Relaxed structures from a DFT study of an S vacancy near the interface of h-BN on monolayer MoS2

They can include metastable forms and reference structures, such as a clean host or a free molecule. Learned potentials proposed many of the starting structures, and made any amorphous part.

A periodic cell (B252Mo52N252S103), relaxed in HSE06+D3(BJ):
659
Lattice="11.4385 19.8119 0 -11.4384 19.8119 0 0 0 16.3476" pbc="T T T"
S 0.458 4.176 1.509
S -2.615 4.907 1.55
S 2.666 6.433 1.475
S -0.404 7.165 1.51
S -3.486 7.942 1.547
S 4.832 8.719 1.51
S 1.813 9.466 1.511
S -1.287 10.23 1.536
S -4.371 10.995 1.548
S 3.981 11.761 1.55
S 0.914 12.517 1.548
S -2.168 13.284 1.55
S -9.213 17.862 1.548
S 10.583 18.626 1.549
S -7.01 20.154 1.547
S -10.093 20.914 1.536
S 9.703 21.681 1.549
S -4.817 22.433 1.549
S -7.874 23.218 1.509
S -2.629 24.713 1.547
S -5.717 25.461 1.509
S -0.42 26.999 1.549
S -3.504 27.759 1.534
S -1.298 30.046 1.548
S -4.387 30.808 1.547
S 6.181 14.049 1.556
S -5.253 14.051 1.553
S -8.335 14.814 1.552
S 3.104 14.809 1.557
S 0.03 15.569 1.556
S -3.051 16.337 1.556
S 8.385 16.338 1.556
S -6.133 17.103 1.554
S 5.305 17.097 1.559
S 2.225 17.855 1.559
S -0.855 18.619 1.558
S -3.936 19.386 1.556
S 7.506 19.388 1.557
S 4.426 20.142 1.56
S 1.343 20.903 1.56
S -1.742 21.668 1.557
S 6.626 22.433 1.557
S 3.546 23.192 1.559
S 0.458 23.954 1.557
S 5.748 25.477 1.555
S 2.666 26.24 1.555
S 4.868 28.521 1.553
S 1.785 29.286 1.552
S 3.983 31.573 1.552
S 0.904 32.335 1.552
S -2.178 33.097 1.554
S 0.025 35.386 1.552
Mo 0.959 5.939 3.015
Mo 3.091 8.153 3.018
Mo 0.053 8.942 3.043
Mo -9.645 22.724 3.042
Mo -7.493 25.012 3.015
Mo -5.291 27.246 3.043
Mo -1.282 3.654 3.076
Mo -2.154 6.677 3.076
Mo -3.043 9.72 3.075
Mo 5.287 10.477 3.075
Mo 2.231 11.234 3.076
Mo -0.845 12.005 3.076
Mo -3.93 12.774 3.081
Mo -7.015 13.542 3.084
Mo 4.421 13.535 3.089
Mo 1.347 14.293 3.088
Mo -1.73 15.061 3.087
Mo -4.813 15.83 3.086
Mo 6.625 15.826 3.09
Mo -7.895 16.594 3.084
Mo 3.545 16.586 3.092
Mo 0.466 17.346 3.091
Mo -2.616 18.114 3.09
Mo 8.828 18.117 3.087
Mo -5.698 18.884 3.086
Mo 5.747 18.876 3.091
Mo -8.772 19.649 3.075
Mo 2.664 19.634 3.092
Mo -0.419 20.398 3.091
Mo 11.027 20.412 3.076
Mo -3.502 21.166 3.088
Mo 7.951 21.169 3.088
Mo -6.579 21.944 3.075
Mo 4.867 21.923 3.091
Mo 1.781 22.685 3.091
Mo -1.308 23.45 3.087
Mo -4.397 24.214 3.075
Mo 7.07 24.212 3.088
Mo 3.987 24.972 3.09
Mo 0.9 25.733 3.086
Mo -2.19 26.492 3.075
Mo 6.194 27.254 3.086
Mo 3.106 28.017 3.086
Mo 0.02 28.777 3.081
Mo -3.068 29.534 3.074
Mo 5.308 30.301 3.083
Mo 2.223 31.065 3.084
Mo -0.858 31.824 3.083
Mo -3.94 32.582 3.086
Mo 1.344 34.116 3.084
Mo -1.734 34.877 3.086
Mo 0.467 37.168 3.081
S 0.526 4.204 4.579
S -2.601 4.912 4.617
S -0.332 7.177 4.58
S -3.472 7.946 4.613
S 4.809 8.652 4.58
S 1.804 9.396 4.581
S -1.267 10.21 4.593
S -4.364 10.991 4.611
S 3.978 11.746 4.616
S 0.91 12.501 4.614
S -2.165 13.274 4.613
S -5.252 14.047 4.615
S 6.183 14.044 4.621
S -8.336 14.814 4.617
S 3.102 14.804 4.623
S 0.028 15.564 4.622
S -3.052 16.334 4.62
S 8.389 16.338 4.62
S -6.136 17.104 4.617
S 5.307 17.097 4.624
S -9.213 17.871 4.612
S 2.225 17.854 4.625
S -0.857 18.618 4.623
S 10.591 18.633 4.613
S -3.94 19.387 4.621
S 7.511 19.388 4.621
S 4.427 20.143 4.624
S -7.021 20.165 4.612
S -10.085 20.943 4.592
S 1.342 20.905 4.624
S -1.745 21.672 4.622
S 9.719 21.686 4.613
S -4.828 22.443 4.616
S 6.63 22.434 4.622
S 3.546 23.194 4.623
S -7.921 23.275 4.579
S 0.455 23.958 4.62
S -2.641 24.725 4.613
S -5.774 25.506 4.58
S 5.751 25.481 4.621
S 2.663 26.243 4.619
S -0.43 27.002 4.612
S -3.532 27.752 4.593
S 4.87 28.524 4.617
S 1.781 29.286 4.615
S -1.306 30.041 4.61
S -4.39 30.792 4.611
S 3.984 31.572 4.616
S 0.902 32.334 4.616
S -2.176 33.093 4.617
S 0.028 35.389 4.616
B -0.736 3.39 7.948
N -1.825 4.333 7.917
B 0.897 5.277 7.908
B -1.554 5.749 7.896
N 2.259 5.749 7.872
N -0.192 6.22 7.892
N -2.643 6.693 7.875
B 2.531 7.164 7.854
B 0.08 7.636 7.868
N 3.893 7.636 7.85
B -2.371 8.109 7.883
N 1.442 8.108 7.853
B -4.821 8.581 7.905
N -1.009 8.58 7.872
N -3.46 9.053 7.91
B 4.167 9.052 7.868
B 1.714 9.524 7.856
B -0.738 9.996 7.886
N 3.077 9.995 7.866
B -3.188 10.468 7.945
N 0.625 10.468 7.868
N -1.826 10.94 7.931
B 5.801 10.939 7.945
B 3.35 11.411 7.9
B 0.897 11.883 7.886
N 4.712 11.882 7.949
B -1.554 12.355 7.944
N 2.26 12.354 7.893
N -0.193 12.826 7.912
B 2.533 13.769 7.903
N -7.544 14.24 7.932
B 0.08 14.241 7.905
N 3.894 14.239 7.933
N 1.442 14.712 7.886
N -1.01 15.184 7.919
B -7.272 15.655 7.918
B 4.166 15.655 7.922
N -5.911 16.126 7.934
B 1.715 16.127 7.887
N 5.528 16.126 7.938
N -8.361 16.599 7.887
B -0.737 16.599 7.902
N 3.077 16.599 7.893
B -3.188 17.07 7.918
N 0.625 17.071 7.888
B 8.25 17.07 7.918
B -5.639 17.542 7.906
N -1.826 17.542 7.904
B 5.799 17.542 7.911
N 9.612 17.542 7.901
B -8.09 18.015 7.898
N -4.277 18.013 7.9
B 3.349 18.015 7.906
N 7.161 18.013 7.902
B -10.54 18.487 7.907
N -6.728 18.486 7.897
B 0.898 18.487 7.915
N 4.71 18.486 7.905
N -9.179 18.959 7.916
B -1.553 18.958 7.91
N 2.26 18.959 7.926
B 9.886 18.958 7.906
B -4.004 19.429 7.889
N -0.191 19.43 7.932
B 7.434 19.429 7.893
B -6.456 19.902 7.904
N -2.642 19.901 7.901
B 4.982 19.902 7.915
N 8.796 19.901 7.901
B -8.907 20.374 7.946
N -5.094 20.373 7.889
N 6.344 20.373 7.897
N -7.545 20.846 7.937
B -2.369 21.316 7.918
B 9.069 21.316 7.917
B -4.821 21.788 7.893
B 6.617 21.788 7.904
B -7.273 22.26 7.933
N -3.459 22.259 7.898
N 7.979 22.259 7.903
N -5.912 22.732 7.903
N 5.526 22.732 7.923
N -8.363 23.203 7.948
B -3.186 23.674 7.895
B 8.251 23.674 7.9
B -5.639 24.146 7.883
N -1.825 24.145 7.925
B 5.799 24.146 7.908
B -8.09 24.617 7.901
N -4.277 24.618 7.867
N 7.161 24.618 7.883
N -6.729 25.089 7.88
N 4.709 25.09 7.92
B -1.553 25.561 7.909
B -4.004 26.033 7.862
N -0.191 26.032 7.929
B 7.434 26.033 7.877
B -6.456 26.505 7.858
N -2.642 26.505 7.874
B 4.982 26.505 7.899
N -5.093 26.977 7.854
B 2.531 26.976 7.916
N 6.344 26.977 7.88
B 0.081 27.448 7.902
N 3.893 27.448 7.901
B -2.37 27.921 7.887
N 1.442 27.919 7.897
B -4.821 28.393 7.882
N -1.009 28.392 7.892
N -3.459 28.865 7.902
B 4.167 28.864 7.905
N -5.91 29.336 7.896
B 1.715 29.335 7.888
N 5.528 29.336 7.925
B -0.737 29.808 7.904
N 3.077 29.807 7.899
B -3.187 30.28 7.943
N 0.625 30.279 7.89
N -1.826 30.752 7.94
B 3.35 31.222 7.919
B 0.898 31.695 7.9
N 2.26 32.166 7.903
N -0.193 32.638 7.919
B 2.533 33.58 7.905
B 0.08 34.052 7.907
N 1.442 34.524 7.885
N -1.01 34.996 7.919
B 1.715 35.939 7.882
B -0.737 36.411 7.899
N 0.625 36.883 7.882
N -0.191 39.242 7.924
B 0.082 1.033 7.954
N -1.008 1.976 7.953
N 0.625 3.862 7.957
B -5.638 10.939 7.961
N -4.276 11.411 7.986
N -6.727 11.882 7.961
B -4.005 12.826 7.996
B -6.455 13.297 7.968
N -2.643 13.297 7.983
B 4.984 13.296 7.965
N -5.094 13.768 7.997
N 6.345 13.768 7.998
B -2.371 14.712 7.957
B -4.822 15.183 7.967
B 6.617 15.183 7.969
N -3.461 15.655 7.957
N 7.978 15.655 7.958
B 2.532 20.374 7.962
B 0.082 20.845 7.968
N 3.893 20.846 7.953
N -9.996 21.317 7.975
N 1.443 21.317 7.997
N -1.007 21.788 7.963
B 4.165 22.261 7.958
B -9.724 22.731 7.966
B 1.715 22.732 8.004
B -0.735 23.203 7.967
N 3.076 23.203 7.992
N 0.625 23.674 7.999
B 3.348 24.618 7.96
B 0.897 25.089 7.966
N 2.259 25.561 7.957
N -4.276 31.223 7.98
B -1.554 32.166 7.951
B -4.005 32.637 7.996
N -2.643 33.109 7.986
B -2.371 34.524 7.958
N 0.079 1.009 11.245
B -1.01 1.952 11.245
N -0.738 3.368 11.239
B 0.624 3.839 11.232
B -1.827 4.311 11.241
N 0.896 5.255 11.226
N -1.555 5.726 11.237
B 2.258 5.726 11.224
B -0.193 6.198 11.23
B -2.644 6.67 11.242
N 2.53 7.141 11.222
N 0.079 7.613 11.229
B 3.892 7.613 11.225
N -2.372 8.085 11.241
B 1.441 8.085 11.226
B -1.01 8.556 11.236
B -3.461 9.028 11.246
N 4.164 9.028 11.229
N 1.713 9.5 11.231
N -0.738 9.971 11.239
B 3.075 9.972 11.233
N -3.189 10.443 11.248
B 0.624 10.443 11.237
B -1.827 10.915 11.245
N 5.798 10.915 11.242
N 3.347 11.386 11.241
N 0.896 11.858 11.244
B 4.709 11.858 11.244
N -1.555 12.33 11.249
B 2.258 12.33 11.245
B -0.193 12.802 11.249
B -9.18 18.934 11.249
N -6.457 19.877 11.248
N -8.908 20.349 11.243
B -5.095 20.349 11.25
B -7.546 20.821 11.242
B -9.997 21.293 11.24
N -4.823 21.764 11.246
N -7.274 22.236 11.236
B -3.461 22.236 11.249
N -9.725 22.708 11.233
B -5.912 22.708 11.238
B -8.363 23.179 11.231
N -3.189 23.651 11.247
N 8.249 23.651 11.249
N -5.64 24.123 11.234
N -8.091 24.595 11.225
B -4.278 24.595 11.24
B -6.729 25.066 11.228
N -4.006 26.01 11.238
N 7.433 26.01 11.249
N -6.457 26.482 11.227
B -2.644 26.481 11.244
B -5.095 26.953 11.233
N -2.372 27.896 11.245
N -4.823 28.368 11.235
B -1.01 28.368 11.25
B -3.461 28.84 11.242
B -5.912 29.312 11.235
N -3.189 30.255 11.246
B -4.278 31.199 11.246
N -4.823 8.556 11.251
N -5.64 10.915 11.254
B -4.278 11.387 11.252
B -6.73 11.858 11.256
N -4.006 12.802 11.255
N -6.457 13.274 11.257
B -2.644 13.274 11.254
N 4.981 13.273 11.252
B -5.095 13.745 11.257
N 2.53 13.745 11.252
B 6.343 13.745 11.254
B -7.547 14.217 11.258
N 0.079 14.217 11.255
B 3.892 14.217 11.255
N -2.372 14.689 11.257
B 1.441 14.688 11.256
N -4.823 15.161 11.259
B -1.01 15.16 11.257
N 6.615 15.161 11.259
N -7.274 15.632 11.258
B -3.461 15.632 11.259
N 4.164 15.632 11.259
B 7.977 15.632 11.259
B -5.912 16.104 11.258
N 1.713 16.104 11.259
B 5.526 16.104 11.26
B -8.363 16.575 11.256
N -0.738 16.576 11.26
B 3.075 16.575 11.26
N -3.189 17.047 11.26
B 0.624 17.047 11.261
N 8.249 17.047 11.26
N -5.64 17.519 11.257
B -1.827 17.519 11.26
N 5.799 17.519 11.262
B 9.611 17.519 11.258
N -8.091 17.991 11.253
B -4.278 17.991 11.257
N 3.347 17.99 11.262
B 7.16 17.991 11.261
N -10.542 18.462 11.252
B -6.729 18.462 11.253
N 0.896 18.462 11.261
B 4.709 18.462 11.262
N -1.555 18.934 11.26
B 2.258 18.934 11.262
N 9.883 18.934 11.255
N -4.006 19.406 11.255
B -0.193 19.406 11.261
N 7.432 19.406 11.259
B -2.644 19.877 11.257
N 4.982 19.877 11.261
B 8.794 19.877 11.255
N 2.53 20.349 11.262
B 6.343 20.349 11.259
N 0.079 20.821 11.26
B 3.892 20.821 11.261
N -2.372 21.293 11.255
B 1.441 21.293 11.261
N 9.066 21.293 11.251
B -1.01 21.764 11.257
N 6.615 21.764 11.257
N 4.165 22.236 11.261
B 7.977 22.236 11.252
N 1.713 22.708 11.261
B 5.526 22.708 11.258
N -0.738 23.18 11.256
B 3.075 23.179 11.261
B 0.624 23.651 11.259
B -1.827 24.123 11.251
N 5.799 24.123 11.257
N 3.348 24.595 11.26
B 7.16 24.595 11.251
N 0.896 25.067 11.258
B 4.709 25.066 11.258
N -1.555 25.538 11.25
B 2.258 25.538 11.259
B -0.193 26.01 11.254
N 4.982 26.482 11.256
N 2.53 26.953 11.258
B 6.343 26.953 11.252
N 0.079 27.425 11.254
B 3.892 27.425 11.257
B 1.441 27.897 11.256
N 4.164 28.84 11.256
N 1.713 29.312 11.256
B 5.526 29.312 11.254
N -0.738 29.783 11.251
B 3.075 29.783 11.257
B 0.624 30.255 11.254
B -1.827 30.727 11.25
N 3.347 31.199 11.257
N 0.896 31.67 11.256
N -1.555 32.142 11.254
B 2.258 32.142 11.257
N -4.006 32.614 11.252
B -0.193 32.614 11.256
B -2.644 33.085 11.255
N 2.53 33.557 11.258
N 0.079 34.029 11.257
N -2.372 34.501 11.258
B 1.441 34.5 11.257
B -1.01 34.972 11.258
N 1.713 35.916 11.257
N -0.738 36.388 11.258
B 0.624 36.859 11.255
B -0.193 39.218 11.251
B 0.091 0.991 14.539
N -0.998 1.934 14.543
B -0.726 3.348 14.531
N 0.635 3.82 14.491
B 0.907 5.234 14.517
N 2.268 5.707 14.518
B -3.178 10.426 14.548
B -5.628 10.897 14.548
B 5.811 10.897 14.535
N -4.267 11.369 14.518
N 4.721 11.84 14.543
B -3.995 12.783 14.513
B -6.445 13.255 14.549
N -2.634 13.255 14.525
B 4.993 13.255 14.545
N -5.084 13.726 14.52
N 6.354 13.726 14.519
B -8.897 20.332 14.544
N -9.986 21.274 14.505
N 1.453 21.275 14.527
B -7.264 22.218 14.539
B -9.714 22.689 14.489
B 1.724 22.689 14.52
N -8.353 23.161 14.497
B -0.726 23.16 14.549
N 3.085 23.161 14.532
N 0.635 23.632 14.522
B -8.081 24.575 14.522
B -3.178 30.238 14.546
N -4.267 31.181 14.512
B -3.995 32.596 14.512
N -2.634 33.067 14.526
N -1.815 4.291 14.571
B -1.543 5.707 14.58
N -0.182 6.178 14.554
N -2.632 6.651 14.614
B 2.541 7.121 14.562
B 0.09 7.593 14.58
N 3.903 7.594 14.577
B -2.361 8.067 14.599
N 1.452 8.065 14.583
B -4.811 8.539 14.599
N -0.999 8.538 14.594
N -3.45 9.011 14.584
B 4.176 9.009 14.578
B 1.725 9.481 14.597
B -0.727 9.954 14.586
N 3.087 9.953 14.588
N 0.635 10.425 14.602
N -1.816 10.898 14.554
B 3.36 11.368 14.58
N -6.717 11.84 14.553
B 0.907 11.84 14.601
B -1.545 12.312 14.553
N 2.27 12.311 14.602
N -0.183 12.784 14.588
B 2.542 13.726 14.608
N -7.534 14.197 14.586
B 0.09 14.198 14.607
N 3.904 14.197 14.585
B -2.362 14.67 14.56
N 1.452 14.669 14.631
B -4.812 15.141 14.554
N -1 15.141 14.599
B 6.626 15.141 14.555
B -7.262 15.613 14.6
N -3.451 15.613 14.565
B 4.176 15.613 14.603
N 7.987 15.613 14.565
N -5.901 16.084 14.586
B 1.725 16.085 14.636
N 5.537 16.084 14.59
N -8.352 16.557 14.627
B -0.727 16.557 14.62
N 3.087 16.557 14.632
B -3.178 17.028 14.604
N 0.635 17.029 14.636
B 8.26 17.028 14.604
B -5.629 17.5 14.611
N -1.816 17.5 14.619
B 5.809 17.5 14.616
N 9.622 17.5 14.616
B -8.08 17.973 14.61
N -4.267 17.971 14.62
B 3.358 17.973 14.62
N 7.171 17.971 14.623
B -10.531 18.445 14.599
N -6.718 18.444 14.613
B 0.908 18.445 14.609
N 4.72 18.444 14.621
N -9.169 18.917 14.585
B -1.543 18.916 14.612
N 2.269 18.917 14.598
B 9.896 18.916 14.607
B -3.995 19.387 14.625
N -0.181 19.388 14.591
B 7.444 19.387 14.628
B -6.447 19.86 14.597
N -2.632 19.859 14.617
B 4.992 19.86 14.609
N 8.806 19.859 14.614
N -5.085 20.331 14.616
B 2.541 20.332 14.562
N 6.354 20.331 14.624
N -7.536 20.804 14.552
B 0.091 20.803 14.555
N 3.903 20.804 14.571
B -2.359 21.274 14.595
B 9.079 21.274 14.591
B -4.812 21.746 14.603
N -0.998 21.746 14.556
B 6.626 21.747 14.614
N -3.45 22.217 14.606
B 4.175 22.218 14.564
N 7.989 22.217 14.609
N -5.902 22.69 14.576
N 5.536 22.69 14.596
B -3.177 23.632 14.601
B 8.262 23.632 14.604
B -5.63 24.104 14.584
N -1.815 24.103 14.58
B 5.809 24.104 14.609
N -4.268 24.576 14.612
B 3.358 24.576 14.562
N 7.171 24.576 14.626
N -6.72 25.047 14.563
B 0.907 25.047 14.553
N 4.719 25.048 14.599
B -1.543 25.519 14.593
N 2.268 25.519 14.564
B -3.995 25.991 14.612
N -0.182 25.99 14.582
B 7.444 25.991 14.625
B -6.446 26.463 14.582
N -2.633 26.463 14.614
B 4.992 26.463 14.616
N -5.084 26.935 14.604
B 2.541 26.934 14.602
N 6.354 26.935 14.628
B 0.09 27.406 14.607
N 3.903 27.406 14.616
B -2.361 27.879 14.602
N 1.452 27.877 14.618
B -4.811 28.351 14.581
N -0.999 28.35 14.609
N -3.45 28.823 14.577
B 4.176 28.822 14.608
N -5.9 29.294 14.561
B 1.725 29.293 14.625
N 5.538 29.294 14.584
B -0.727 29.766 14.599
N 3.087 29.765 14.615
N 0.635 30.237 14.619
N -1.817 30.71 14.559
B 3.36 31.18 14.596
B 0.907 31.652 14.612
B -1.545 32.124 14.557
N 2.27 32.123 14.612
N -0.183 32.596 14.593
B 2.542 33.538 14.611
B 0.09 34.01 14.608
B -2.362 34.482 14.56
N 1.452 34.482 14.631
N -1 34.954 14.598
B 1.725 35.897 14.632
B -0.727 36.369 14.617
N 0.635 36.841 14.629
N -0.181 39.2 14.58
